Relaxed structures from a DFT study of Ge on C's site in B4C (Cm)

They can include metastable forms and reference structures, such as a clean host or a free molecule. Learned potentials proposed many of the starting structures, and made any amorphous part.

A periodic cell (B96C23Ge, charge +2), relaxed in r2SCAN:
120
Lattice="-4.8622 0 8.8409 -8.7521 -5.594 -0.0004 8.7521 -5.594 0.0004" pbc="T T T"
B -0.021 -5.581 0.015
C 1.715 -5.582 0.009
B 0.868 -9.724 0.524
B -3.516 -6.96 0.507
B 0.851 -7.018 0.546
B 5.264 -6.913 0.511
B -3.515 -4.178 0.506
B 5.248 -4.229 0.526
B 0.853 -4.148 0.542
B 0.851 -1.45 0.524
B -6.428 -6.471 1.323
B -6.359 -4.626 1.329
B -1.988 -1.854 1.335
B -0.56 -10.256 1.447
B -2 -9.264 1.367
B -4.988 -7.59 1.42
B -2.028 -7.46 1.374
B 3.794 -7.4 1.403
B 2.355 -6.47 1.355
B 2.348 -4.702 1.359
B 3.777 -3.767 1.431
B -2.006 -3.655 1.351
B -4.964 -3.592 1.399
B -0.568 -0.883 1.438
B -0.597 -6.477 1.461
B -0.593 -4.663 1.451
B -3.568 -7.09 2.239
B -3.499 -3.983 2.195
B 0.957 -9.735 2.284
B 0.929 -7.004 2.292
B 5.325 -6.902 2.259
B 0.928 -4.158 2.294
B 5.324 -4.239 2.273
B 0.916 -1.418 2.292
B -5.23 -6.279 2.573
B -2.583 -8.392 2.824
B -6.929 -5.572 2.8
B 1.806 -5.583 2.814
B -2.549 -2.714 2.785
B -4.385 -8.494 2.936
B -8.736 -5.581 2.92
B 0.013 -5.581 2.934
B -4.368 -2.683 2.877
C 1.071 -8.382 3.113
C 5.454 -5.568 3.117
C 1.076 -2.78 3.117
Ge -3.596 -5.44 3.323
B -0.271 -8.366 3.606
B 4.109 -5.6 3.598
B -0.271 -2.803 3.602
C -5.771 -5.678 3.983
C -1.622 -8.376 4.097
C 2.767 -5.591 4.093
C -1.617 -2.789 4.093
B -6.798 -8.394 4.438
C -5.069 -8.426 4.424
B -11.172 -5.583 4.429
C -9.444 -5.583 4.402
C -0.675 -5.584 4.444
B -6.778 -2.806 4.41
C -5.051 -2.769 4.376
B -2.323 -5.609 4.648
B -5.868 -6.975 4.941
B 2.832 -6.954 4.948
B -5.833 -4.253 4.872
B -1.549 -9.743 4.956
B -1.526 -7.057 5.012
B 2.821 -4.244 4.967
B -1.534 -4.125 5.002
B -1.542 -1.426 4.952
B -4.413 -9.302 5.79
B -7.351 -7.461 5.847
B -4.399 -7.501 5.799
B -8.782 -6.488 5.767
B -0.019 -6.502 5.795
B -8.779 -4.688 5.758
B -0.026 -4.682 5.794
B -7.334 -3.733 5.818
B -4.388 -3.692 5.775
B -4.404 -1.891 5.764
B -2.986 -10.273 5.866
B 1.4 -7.494 5.852
B -2.975 -6.512 5.949
B -2.97 -4.671 5.944
B 1.388 -3.695 5.875
B -2.985 -0.898 5.861
B -1.464 -9.752 6.698
B -10.219 -7.005 6.696
B -5.846 -6.96 6.701
B -1.455 -7.014 6.743
B 2.91 -6.971 6.691
B -5.834 -4.235 6.665
B -1.458 -4.161 6.739
B 2.901 -4.218 6.711
B -4.981 -8.387 7.23
B -9.343 -5.581 7.212
B -0.584 -5.583 7.24
B -4.977 -2.798 7.205
B -6.777 -8.376 7.332
B -11.134 -5.581 7.321
B -6.765 -2.802 7.306
B -2.388 -5.587 7.394
C -1.35 -8.387 7.524
C -5.737 -5.588 7.522
C 3.052 -5.599 7.525
C -1.357 -2.781 7.525
B -2.696 -8.362 7.994
B -7.082 -5.574 8.004
B 1.707 -5.587 7.979
B -2.712 -2.808 7.965
C -4.033 -8.37 8.519
C -8.423 -5.577 8.533
C 0.377 -5.564 8.502
C -4.038 -2.795 8.509
C -7.524 -8.362 8.823
B -0.486 -8.338 8.822
B -13.59 -5.582 8.838
C -11.861 -5.558 8.809
C -7.499 -2.774 8.797
B -0.505 -2.819 8.822

A periodic cell (B96C23Ge, charge +4), relaxed in r2SCAN:
120
Lattice="-4.8622 0 8.8409 -8.7521 -5.594 -0.0004 8.7521 -5.594 0.0004" pbc="T T T"
B -3.529 -6.999 0.43
B -3.489 -4.22 0.428
B 0.88 -9.755 0.51
B 0.851 -7.04 0.517
B 5.263 -6.972 0.5
B 0.857 -4.158 0.52
B 5.258 -4.243 0.488
B 0.875 -1.438 0.51
B -1.981 -9.306 1.318
B -4.986 -7.553 1.338
B -2.015 -7.502 1.307
B -6.36 -6.514 1.297
B 2.352 -6.512 1.343
B -6.361 -4.705 1.296
B 2.362 -4.718 1.332
B -1.976 -3.674 1.297
B -1.971 -1.873 1.315
B -0.543 -10.285 1.429
B 3.802 -7.461 1.413
B -0.594 -6.499 1.422
B -0.577 -4.694 1.426
B 3.789 -3.754 1.381
B -4.958 -3.712 1.365
B -0.543 -0.893 1.429
B -3.515 -7.139 2.1
B -3.431 -4.005 2.107
B 5.32 -4.241 2.247
B 0.923 -7.023 2.27
B 5.337 -6.942 2.255
B -7.769 -4.175 2.268
B 0.939 -4.175 2.265
B 0.975 -1.424 2.266
B -2.548 -8.415 2.759
B -6.827 -5.603 2.763
B 1.808 -5.602 2.792
B -2.518 -2.751 2.769
B -4.396 -8.444 2.863
B -8.682 -5.596 2.911
B 0.006 -5.592 2.896
B -4.36 -2.743 2.897
C 1.069 -8.401 3.087
Ge -3.908 -5.607 3.138
C 5.455 -5.594 3.071
C 1.079 -2.803 3.076
B -0.283 -8.392 3.55
B 4.111 -5.585 3.553
B -0.263 -2.781 3.552
C -1.631 -8.369 4.06
C -5.75 -5.601 4.077
C 2.774 -5.593 4.066
C -1.607 -2.788 4.067
C -5.09 -8.406 4.364
B 1.932 -8.374 4.391
C -9.437 -5.587 4.373
C -0.717 -5.582 4.385
B 6.331 -5.587 4.387
C -5.077 -2.772 4.374
B 1.926 -2.816 4.392
B -2.429 -5.542 4.511
B -1.561 -9.745 4.917
B -5.942 -6.984 4.918
B -1.593 -7.032 4.917
B 2.82 -6.947 4.927
B -5.922 -4.211 4.921
B 2.817 -4.238 4.926
B -1.569 -4.125 4.943
B -1.551 -1.423 4.918
B -4.442 -5.508 5.173
B -4.415 -9.299 5.742
B -8.806 -6.488 5.739
B -0.07 -6.497 5.745
B -8.805 -4.692 5.736
B -4.41 -1.878 5.746
B -2.998 -10.277 5.822
B -7.391 -7.47 5.823
B -4.48 -7.488 5.756
B 1.365 -7.489 5.829
B -0.067 -4.681 5.753
B -7.383 -3.719 5.829
B -4.468 -3.691 5.763
B 1.366 -3.698 5.835
B -2.994 -0.9 5.825
B -3.012 -6.465 5.901
B -2.982 -4.681 5.921
B -1.49 -9.765 6.665
B -5.907 -6.981 6.703
B -1.496 -7.019 6.707
B 2.901 -6.965 6.682
B -5.903 -4.206 6.714
B -1.48 -4.151 6.718
B 2.901 -4.219 6.677
B -1.487 -1.418 6.663
B -4.991 -8.383 7.211
B -9.366 -5.589 7.179
B -0.626 -5.593 7.218
B -4.986 -2.803 7.218
B -6.797 -8.408 7.3
B -11.16 -5.593 7.297
B -6.789 -2.779 7.299
B -2.393 -5.588 7.391
C -1.375 -8.398 7.49
C -5.735 -5.593 7.503
C 3.027 -5.59 7.504
C -1.375 -2.79 7.485
B -2.713 -8.416 7.995
B -7.089 -5.615 7.958
B 1.695 -5.602 8.012
B -2.703 -2.766 8.008
C -4.049 -8.389 8.496
C -8.424 -5.605 8.469
C 0.338 -5.612 8.484
C -4.045 -2.803 8.5
C -7.512 -8.414 8.77
B -0.472 -8.371 8.772
B -13.596 -5.593 8.824
C -11.876 -5.597 8.785
B -4.876 -5.599 8.833
C -3.149 -5.605 8.828
C -7.498 -2.786 8.768
B -0.499 -2.843 8.778

A periodic cell (B96C23Ge, charge -2), relaxed in r2SCAN:
120
Lattice="-4.8622 0 8.8409 -8.7521 -5.594 -0.0004 8.7521 -5.594 0.0004" pbc="T T T"
B -0.008 -5.574 0.013
B 0.874 -9.732 0.505
B -3.514 -7.01 0.511
B 0.87 -7.017 0.524
B 5.272 -6.939 0.495
B 5.279 -4.268 0.486
B -3.504 -4.216 0.489
B 0.869 -4.144 0.538
B 0.894 -1.424 0.528
B -1.981 -9.336 1.312
B -2.002 -7.537 1.328
B 2.376 -6.48 1.338
B -6.361 -4.678 1.344
B 2.38 -4.706 1.337
B -2.011 -3.671 1.334
B -1.988 -1.875 1.327
B -0.567 -10.286 1.397
B -4.953 -7.563 1.412
B 3.806 -7.434 1.395
B -6.349 -6.496 1.37
B -0.579 -6.497 1.439
B -0.579 -4.667 1.448
B 3.819 -3.772 1.389
B -4.966 -3.64 1.395
B -0.566 -0.9 1.411
B 0.925 -9.748 2.248
B -3.464 -7.184 2.179
B 5.35 -4.28 2.228
B -3.493 -4.049 2.183
B 0.944 -7.005 2.273
B 5.324 -6.942 2.254
B 0.953 -4.153 2.29
B 0.944 -1.409 2.271
B -2.539 -8.467 2.758
B -6.966 -5.553 2.793
B 1.828 -5.586 2.792
B -2.554 -2.757 2.769
B -4.341 -8.521 2.865
B -8.747 -5.585 2.871
B 0.043 -5.583 2.927
B -4.37 -2.736 2.866
C 1.068 -8.378 3.1
C 5.457 -5.605 3.098
C 1.104 -2.776 3.121
Ge -3.469 -5.619 3.171
B -0.273 -8.395 3.579
B 4.116 -5.532 3.58
B -0.24 -2.787 3.592
C -1.609 -8.408 4.083
C 2.777 -5.597 4.079
C -1.595 -2.789 4.07
C -6.308 -5.509 4.18
C -4.974 -8.548 4.341
B 1.94 -8.364 4.428
B -6.709 -8.322 4.428
B -4.922 -5.982 4.354
C -9.451 -5.592 4.388
C -5.07 -2.777 4.376
B -2.426 -0.003 4.419
C -0.61 -5.585 4.452
B -2.237 -5.579 4.568
B 2.831 -6.947 4.938
B 2.88 -4.233 4.941
B -1.559 -1.435 4.94
B -1.549 -9.764 4.953
B -1.523 -7.059 4.983
B -5.953 -4.191 4.955
B -1.495 -4.125 4.984
B -6.248 -6.728 5.098
B -4.498 -7.285 5.525
B -4.406 -3.71 5.749
B -4.414 -1.896 5.744
B -4.411 -9.311 5.785
B -8.824 -6.515 5.768
B -0.01 -6.5 5.798
B -8.787 -4.698 5.774
B 0.011 -4.689 5.799
B -2.999 -0.909 5.849
B -2.997 -10.289 5.868
B -7.446 -7.541 5.892
B 1.402 -7.459 5.872
B -2.953 -6.485 5.893
B -2.938 -4.677 5.891
B -7.371 -3.67 5.886
B 1.416 -3.728 5.882
B -1.453 -7.022 6.714
B 2.925 -6.956 6.687
B -10.224 -4.184 6.694
B -5.853 -4.187 6.703
B -1.445 -4.167 6.717
B 2.921 -4.225 6.673
B -1.494 -1.426 6.692
B -5.995 -6.938 6.779
B -4.962 -8.344 7.146
B -9.351 -5.609 7.216
B -0.582 -5.597 7.228
B -4.965 -2.787 7.201
B -11.149 -5.6 7.327
B -6.764 -2.768 7.326
B -6.761 -8.386 7.357
B -2.379 -5.592 7.356
C -1.357 -8.4 7.51
C 3.087 -5.593 7.503
C -5.733 -5.528 7.547
C -1.347 -2.799 7.515
B -2.716 -8.381 7.948
B 1.716 -5.548 7.875
B -7.068 -5.748 7.987
B -2.684 -2.8 7.999
C -4.042 -8.357 8.483
C -8.411 -5.619 8.514
C 0.401 -5.606 8.468
C -4.022 -2.788 8.504
C -7.491 -8.44 8.801
B -0.488 -8.369 8.817
B -13.588 -5.59 8.826
C -11.862 -5.585 8.821
C -3.128 -5.586 8.831
C -7.497 -2.776 8.795
B -0.48 -2.836 8.822

A periodic cell (B96C23Ge, charge -1, atomic moments summing to 0.6 μB), relaxed in r2SCAN:
120
Lattice="-4.8622 0 8.8409 -8.7521 -5.594 -0.0004 8.7521 -5.594 0.0004" pbc="T T T"
B -0.008 -5.586 0.012
B 0.872 -9.739 0.505
B -3.505 -7.001 0.498
B 0.871 -7.023 0.522
B 5.267 -6.937 0.507
B 5.272 -4.258 0.497
B -3.512 -4.2 0.498
B 0.865 -4.15 0.535
B 0.886 -1.427 0.519
B -1.986 -9.329 1.321
B -1.998 -7.536 1.322
B 2.375 -6.482 1.334
B -6.364 -4.679 1.341
B 2.376 -4.704 1.334
B -2.01 -3.669 1.335
B -1.988 -1.873 1.329
B -0.571 -10.285 1.4
B -4.957 -7.547 1.399
B 3.803 -7.433 1.399
B -6.354 -6.495 1.354
B -0.578 -6.505 1.44
B -0.582 -4.677 1.446
B 3.809 -3.756 1.393
B -4.97 -3.638 1.398
B -0.569 -0.899 1.408
B -3.464 -7.172 2.17
B 5.334 -4.262 2.243
B -3.492 -4.04 2.184
B 0.928 -9.755 2.251
B 0.948 -7.014 2.271
B 5.324 -6.939 2.259
B 0.947 -4.164 2.283
B 0.941 -1.413 2.26
B -2.547 -8.453 2.765
B -6.96 -5.57 2.781
B 1.828 -5.592 2.787
B -2.556 -2.753 2.774
B -4.361 -8.479 2.86
B -8.745 -5.588 2.872
B 0.046 -5.592 2.928
B -4.372 -2.739 2.872
C 1.072 -8.387 3.1
C 5.459 -5.596 3.096
C 1.078 -2.784 3.103
Ge -3.425 -5.611 3.159
B -0.271 -8.392 3.573
B 4.116 -5.586 3.569
B -0.264 -2.787 3.578
C -1.607 -8.398 4.081
C 2.779 -5.6 4.076
C -1.606 -2.786 4.079
C -6.281 -5.561 4.164
C -5.042 -8.483 4.347
B -6.774 -8.368 4.42
B 1.946 -8.383 4.424
B -4.87 -5.901 4.365
B -11.177 -5.591 4.415
C -9.446 -5.592 4.387
C -5.071 -2.79 4.379
C -0.599 -5.588 4.457
B -2.219 -5.58 4.579
B -1.544 -9.757 4.944
B 2.831 -6.958 4.94
B 2.85 -4.233 4.933
B -1.558 -1.429 4.941
B -1.509 -7.058 4.989
B -6.192 -6.818 5.04
B -5.956 -4.227 4.958
B -1.489 -4.122 4.99
B -4.473 -7.315 5.63
B -4.412 -9.272 5.74
B -4.404 -3.727 5.749
B -4.412 -1.906 5.747
B -2.995 -10.268 5.849
B -8.821 -6.509 5.774
B 0.002 -6.504 5.803
B -8.79 -4.696 5.77
B 0.014 -4.694 5.801
B -3.003 -0.901 5.847
B -7.437 -7.534 5.898
B 1.405 -7.473 5.872
B -2.935 -6.477 5.909
B -2.927 -4.676 5.898
B -7.373 -3.684 5.88
B 1.409 -3.726 5.866
B -5.826 -9.806 6.673
B -1.477 -9.767 6.69
B -5.94 -6.964 6.741
B -1.44 -7.019 6.723
B 2.925 -6.965 6.686
B -5.861 -4.205 6.706
B -1.436 -4.163 6.722
B -1.498 -1.417 6.692
B -4.965 -8.35 7.164
B -9.362 -5.597 7.211
B -0.567 -5.594 7.231
B -4.964 -2.801 7.203
B -6.761 -8.415 7.336
B -11.159 -5.589 7.32
B -6.763 -2.774 7.327
B -2.367 -5.589 7.365
C -1.348 -8.396 7.514
C -5.749 -5.574 7.543
C 3.069 -5.587 7.491
C -1.348 -2.791 7.514
B 1.717 -5.576 7.937
B -2.696 -8.382 7.975
B -7.088 -5.61 8.025
B -2.686 -2.801 8.001
C -4.035 -8.368 8.479
C -8.431 -5.599 8.514
C 0.394 -5.599 8.488
C -4.025 -2.795 8.502
C -7.491 -8.433 8.793
B -0.484 -8.363 8.82
B -13.597 -5.59 8.822
C -11.871 -5.584 8.812
C -3.13 -5.587 8.828
C -7.497 -2.768 8.797
B -0.481 -2.828 8.817

A periodic cell (B96C23Ge, charge +1, atomic moments summing to 0.6 μB), relaxed in r2SCAN:
120
Lattice="-4.8622 0 8.8409 -8.7521 -5.594 -0.0004 8.7521 -5.594 0.0004" pbc="T T T"
B -8.722 -5.581 -0.001
B -0.018 -5.581 0.014
C 1.719 -5.581 0.009
B 0.861 -9.724 0.53
B -3.515 -6.971 0.505
B 0.854 -7.016 0.545
B 5.266 -6.909 0.509
B -3.509 -4.173 0.497
B 5.242 -4.231 0.532
B 0.857 -4.148 0.541
B 0.863 -1.452 0.533
B -6.427 -6.476 1.34
B -6.346 -4.638 1.342
B -1.996 -3.639 1.335
B -1.985 -1.843 1.327
B -0.564 -10.264 1.434
B -2 -9.28 1.356
B -2.023 -7.47 1.369
B 3.8 -7.401 1.404
B 2.358 -6.469 1.356
B -0.59 -4.66 1.446
B 2.353 -4.699 1.361
B 3.782 -3.759 1.443
B -4.958 -3.593 1.397
B -0.571 -0.881 1.434
B -4.978 -7.581 1.451
B -0.596 -6.479 1.458
B -3.536 -7.109 2.23
B -3.473 -3.977 2.174
B 0.959 -9.738 2.276
B 0.929 -7.004 2.291
B 5.329 -6.906 2.259
B 0.928 -4.159 2.294
B 5.331 -4.244 2.279
B 0.904 -1.423 2.29
B -5.262 -6.226 2.574
B -2.577 -8.412 2.817
B -6.959 -5.584 2.829
B 1.805 -5.583 2.814
B -2.54 -2.712 2.775
B -4.372 -8.487 2.934
B -8.737 -5.584 2.921
B 0.009 -5.58 2.934
B -4.358 -2.693 2.873
C 1.072 -8.381 3.112
C 5.458 -5.578 3.118
C 1.073 -2.784 3.119
Ge -3.541 -5.474 3.241
B -0.27 -8.371 3.604
B 4.111 -5.595 3.592
B -0.272 -2.8 3.602
C -5.833 -5.677 4.006
C -1.617 -8.377 4.099
C 2.77 -5.588 4.091
C -1.617 -2.788 4.094
B -6.796 -8.394 4.439
C -5.066 -8.421 4.426
B -11.174 -5.586 4.433
C -9.446 -5.585 4.404
C -0.687 -5.583 4.446
B -6.775 -2.807 4.409
C -5.046 -2.773 4.374
B -2.349 -5.6 4.651
B -5.891 -6.967 4.941
B 2.835 -6.954 4.945
B -5.832 -4.263 4.867
B -1.549 -9.745 4.957
B -1.534 -7.049 5.009
B 2.826 -4.24 4.968
B -1.54 -4.128 5.002
B -1.545 -1.427 4.956
B -4.415 -9.299 5.794
B -4.407 -7.497 5.795
B 1.4 -7.491 5.848
B -8.785 -6.491 5.772
B -0.024 -6.5 5.794
B -8.779 -4.691 5.759
B -0.029 -4.683 5.794
B -7.334 -3.73 5.817
B -4.392 -3.693 5.776
B -4.405 -1.891 5.765
B -2.988 -10.273 5.869
B -7.356 -7.47 5.854
B -2.974 -4.669 5.946
B 1.387 -3.698 5.875
B -2.987 -0.898 5.866
B -2.981 -6.51 5.952
B -1.464 -9.753 6.698
B -10.223 -7.004 6.702
B -5.852 -6.963 6.701
B -1.46 -7.011 6.74
B 2.91 -6.969 6.689
B -5.836 -4.232 6.663
B -1.46 -4.159 6.739
B 2.9 -4.219 6.714
B -4.984 -8.387 7.23
B -9.343 -5.581 7.215
B -0.586 -5.582 7.239
B -4.981 -2.798 7.203
B -6.778 -8.383 7.336
B -11.136 -5.577 7.328
B -6.767 -2.797 7.301
B -2.388 -5.586 7.392
C -1.354 -8.384 7.523
C -5.736 -5.586 7.522
C 3.052 -5.601 7.527
C -1.357 -2.781 7.532
B -2.698 -8.366 7.998
B -7.079 -5.58 8.005
B 1.709 -5.584 7.992
B -2.71 -2.804 7.976
C -4.035 -8.369 8.519
C -8.419 -5.578 8.53
C 0.373 -5.56 8.5
C -4.041 -2.795 8.507
C -7.516 -8.374 8.826
B -0.485 -8.334 8.82
C -11.856 -5.546 8.819
C -7.497 -2.764 8.787
B -0.506 -2.806 8.834

A periodic cell (B96C23Ge, charge +3, atomic moments summing to 0.8 μB), relaxed in r2SCAN:
120
Lattice="-4.8622 0 8.8409 -8.7521 -5.594 -0.0004 8.7521 -5.594 0.0004" pbc="T T T"
B -3.526 -6.997 0.449
B -3.508 -4.204 0.448
B 0.88 -9.755 0.515
B 0.852 -7.037 0.518
B 5.261 -6.95 0.494
B 0.854 -4.157 0.519
B 5.261 -4.249 0.488
B 0.879 -1.435 0.514
B -1.983 -9.314 1.323
B -4.981 -7.557 1.347
B -2.014 -7.509 1.312
B -6.353 -6.512 1.304
B 2.354 -6.496 1.338
B -6.354 -4.69 1.303
B 2.358 -4.711 1.332
B -1.997 -3.675 1.309
B -1.978 -1.872 1.319
B -0.544 -10.288 1.429
B 3.794 -7.442 1.395
B -0.597 -6.503 1.422
B -0.59 -4.687 1.421
B 3.788 -3.757 1.383
B -4.971 -3.66 1.359
B -0.544 -0.895 1.429
B -3.507 -7.16 2.128
B -3.471 -4.012 2.13
B 5.327 -6.936 2.247
B 5.319 -4.25 2.243
B -7.771 -7.014 2.268
B 0.925 -7.02 2.266
B -7.77 -4.177 2.27
B 0.93 -4.172 2.264
B -2.556 -8.428 2.76
B -6.816 -5.597 2.766
B 1.802 -5.597 2.788
B -2.542 -2.748 2.764
B -4.387 -8.454 2.859
B -8.678 -5.595 2.91
B 0.001 -5.593 2.891
B -4.372 -2.733 2.873
C 1.067 -8.396 3.086
Ge -3.858 -5.608 3.108
C 5.457 -5.594 3.076
C 1.071 -2.799 3.081
B -0.285 -8.396 3.549
B 4.111 -5.589 3.546
B -0.276 -2.786 3.549
C -1.63 -8.38 4.061
C -5.74 -5.597 4.076
C 2.773 -5.592 4.061
C -1.62 -2.794 4.065
C -5.086 -8.411 4.361
B 1.932 -8.377 4.391
C -9.435 -5.591 4.375
C -0.722 -5.586 4.383
B 6.331 -5.592 4.39
C -5.082 -2.768 4.365
B 1.929 -2.813 4.391
B -2.438 -5.571 4.527
B -1.557 -9.751 4.921
B -5.931 -6.979 4.917
B -1.587 -7.04 4.926
B 2.818 -6.948 4.924
B -5.922 -4.214 4.919
B 2.82 -4.237 4.923
B -1.573 -4.134 4.936
B -1.552 -1.428 4.921
B -4.384 -5.534 5.101
B -4.412 -9.3 5.741
B -8.803 -6.492 5.743
B -0.073 -6.5 5.743
B -8.803 -4.695 5.74
B -0.069 -4.685 5.747
B -4.41 -1.884 5.74
B -2.995 -10.28 5.825
B -7.386 -7.471 5.823
B -4.477 -7.489 5.755
B 1.366 -7.487 5.828
B -7.382 -3.716 5.828
B -4.472 -3.698 5.76
B 1.368 -3.701 5.832
B -2.993 -0.902 5.828
B -3.001 -6.476 5.913
B -2.982 -4.688 5.923
B -1.486 -9.766 6.667
B -5.904 -6.981 6.703
B -1.49 -7.025 6.707
B 2.903 -6.964 6.677
B -5.904 -4.205 6.711
B -1.48 -4.154 6.714
B 2.904 -4.221 6.675
B -1.485 -1.419 6.667
B -4.988 -8.385 7.21
B -9.363 -5.592 7.185
B -0.62 -5.592 7.213
B -4.987 -2.801 7.216
B -6.794 -8.408 7.299
B -11.156 -5.593 7.3
B -6.792 -2.778 7.301
B -2.393 -5.591 7.39
C -1.374 -8.393 7.489
C -5.747 -5.594 7.502
C 3.037 -5.591 7.503
C -1.373 -2.793 7.489
B -2.706 -8.415 8.005
B -7.094 -5.603 7.982
B 1.699 -5.597 7.995
B -2.702 -2.769 8.012
C -4.047 -8.389 8.497
C -8.431 -5.598 8.486
C 0.347 -5.602 8.467
C -4.045 -2.8 8.498
C -7.511 -8.412 8.773
B -0.484 -8.359 8.782
B -13.594 -5.593 8.826
C -11.871 -5.595 8.79
B -4.881 -5.597 8.832
C -3.151 -5.598 8.828
C -7.505 -2.779 8.773
B -0.494 -2.841 8.785
